Relaxed point defects in P2S3 (P21/c)

Each is one defect in a periodic cell, named by the atoms that it adds and removes. Nearby atoms may have rearranged, and its site needn't be the most stable one. Unless it was free, the lattice is the bulk crystal's, which may come from another functional.

Si in place of one P atom (P31S48Si, charge -3), loosely relaxed in HSE06:
80
Lattice="-4.3182 0 -11.1581 0 -11.9927 0 -13.9834 0 0.1037" pbc="T T T"
S -8.757 -4.343 -10.719
P -13.363 -11.26 -10.491
S -15.653 -4.15 -10.384
P -6.056 -11.192 -10.318
S -11.359 -10.596 -10.3
S -11.783 -4.857 -9.866
S -4.221 -10.337 -9.787
S -4.746 -4.573 -9.665
P -13.316 -1.33 -9.522
S -7.534 -10.114 -9.291
P -9.802 -5.073 -9.286
P -6.076 -1.246 -9.209
S -14.459 -10.186 -9.103
P -16.779 -4.925 -9.022
S -11.289 -1.5 -9.005
S -9.387 -7.047 -8.803
S -16.448 -6.967 -8.727
P -10.608 -11.559 -8.598
P -13.132 -5.598 -8.386
P -6.228 -5.207 -8.185
S -4.243 -1.283 -8.228
S -12.502 -7.523 -7.928
Si -4.021 -11.192 -7.822
S -5.617 -7.223 -7.85
S -14.359 -1.005 -7.752
S -7.542 -0.952 -7.726
S -9.442 -4.163 -7.453
P -7.424 -10.897 -7.349
P -13.937 -10.993 -7.201
P -10.598 -7.346 -7.064
P -3.665 -7.317 -7.136
S -16.356 -4.15 -7.125
S -11.804 -10.841 -7.045
S -16.458 -10.616 -6.573
S -5.596 -10.461 -6.557
S -12.601 -4.603 -6.639
S -5.852 -4.242 -6.479
S -8.783 -10.237 -6.162
P -10.67 -5.28 -6.141
P -3.202 -5.544 -5.858
P -15.131 -6.487 -5.288
S -10.3 -1.821 -5.132
P -7.672 -6.593 -4.942
S -2.746 -1.804 -4.878
S -12.409 -7.651 -4.565
S -5.77 -7.394 -4.523
S -5.868 -1.398 -4.367
S -13.271 -1.255 -4.06
S -1.86 -7.929 -4.001
P -14.778 -4.68 -4.015
P -7.608 -4.586 -3.875
S -8.91 -7.739 -3.661
P -11.24 -1.033 -3.669
P -3.964 -1.018 -3.64
S -10.793 -11.024 -3.306
S -3.705 -10.973 -3.272
S -12.829 -4.63 -3.296
S -5.675 -4.579 -3.064
P -7.379 -0.655 -3.068
P -12.075 -6.596 -2.904
S -6.944 -10.649 -2.67
P -5.171 -6.562 -2.715
P -14.468 -0.522 -2.453
S -1.964 -5.098 -2.42
S -8.814 -4.927 -2.156
S -13.859 -10.556 -2.133
P -1.497 -7.116 -2.104
P -8.504 -6.949 -1.787
S -10.704 -1.874 -1.839
P -5.077 -10.663 -1.707
S -3.734 -1.793 -1.72
P -11.854 -10.657 -1.526
S -13.516 -7.282 -1.41
S -6.532 -7.305 -1.247
S -6.974 -1.49 -1.201
S -2.577 -7.956 -0.746
S -13.745 -1.425 -0.718
P -5.121 -0.672 -0.609
P -11.782 -0.701 -0.468
S -9.585 -7.695 -0.391
